Relaxed structures: P63/mmc Ti3Al(10-10) on P21/c Pb2O3(10-2)

3 cells of Ti3Al(10-10) on 1 of Pb2O3(10-2), with [1-210] along [010]; the film is strained by +1.3% and −1.4% in the plane and +0.6% along its normal. The learned potential PET-MAD placed the film on the substrate, for up to three pairs of terminations. DFT then relaxed up to 6 Å on each side of the interface, with the rest of the substrate held and the rest of the film rigid, and the same atoms of each slab alone.

The strained slab of P63/mmc Ti3Al(10-10) alone (18 Al and 54 Ti atoms), relaxed in r2SCAN+rVV10:
72
Lattice="5.6587 0 0 0 14.0475 0 0 0 26.88" pbc="T T F"
Ti 2.363 1.651 6.89
Ti 5.011 1.652 6.889
Ti 2.363 6.333 6.89
Ti 5.011 6.334 6.889
Ti 2.363 11.016 6.889
Ti 5.011 11.016 6.889
Al 0.858 3.992 7.542
Al 0.858 8.675 7.542
Al 0.858 13.357 7.542
Ti 3.687 3.992 7.752
Ti 3.687 8.675 7.752
Ti 3.687 13.357 7.752
Ti 0.857 1.652 9.164
Ti 0.857 6.335 9.164
Ti 0.857 11.017 9.163
Al 3.687 1.651 9.303
Al 3.687 6.333 9.303
Al 3.687 11.015 9.303
Ti 2.292 3.992 10.101
Ti 5.08 3.991 10.101
Ti 2.293 8.675 10.101
Ti 5.08 8.673 10.101
Ti 2.293 13.357 10.101
Ti 5.081 13.356 10.101
Ti 5.082 1.648 11.778
Ti 2.294 1.654 11.778
Ti 2.294 6.336 11.778
Ti 5.082 6.33 11.778
Ti 2.294 11.019 11.778
Ti 5.082 11.013 11.778
Al 3.687 3.99 12.609
Al 3.687 8.673 12.609
Al 3.687 13.355 12.609
Ti 0.857 3.993 12.673
Ti 0.857 8.676 12.673
Ti 0.857 13.358 12.673
Ti 3.689 1.65 14.211
Ti 3.689 6.333 14.211
Ti 3.689 11.015 14.211
Al 0.861 1.651 14.274
Al 0.861 6.334 14.274
Al 0.861 11.016 14.274
Ti 2.251 3.986 15.104
Ti 5.119 3.998 15.107
Ti 2.251 8.668 15.104
Ti 5.119 8.681 15.107
Ti 2.251 13.351 15.104
Ti 5.119 13.363 15.107
Ti 2.26 1.65 16.78
Ti 5.119 1.653 16.778
Ti 2.26 6.333 16.78
Ti 5.119 6.335 16.778
Ti 2.26 11.015 16.78
Ti 5.119 11.018 16.778
Al 0.858 3.992 17.564
Al 0.858 8.674 17.564
Al 0.858 13.357 17.564
Ti 3.688 3.996 17.692
Ti 3.688 8.679 17.692
Ti 3.688 13.361 17.692
Ti 0.86 1.645 19.149
Ti 0.86 6.328 19.149
Ti 0.86 11.011 19.149
Al 3.69 1.651 19.305
Al 3.69 6.333 19.305
Al 3.69 11.016 19.305
Ti 2.189 3.993 19.976
Ti 5.19 3.991 19.979
Ti 2.189 8.675 19.976
Ti 5.19 8.673 19.979
Ti 2.189 13.358 19.976
Ti 5.19 13.356 19.979
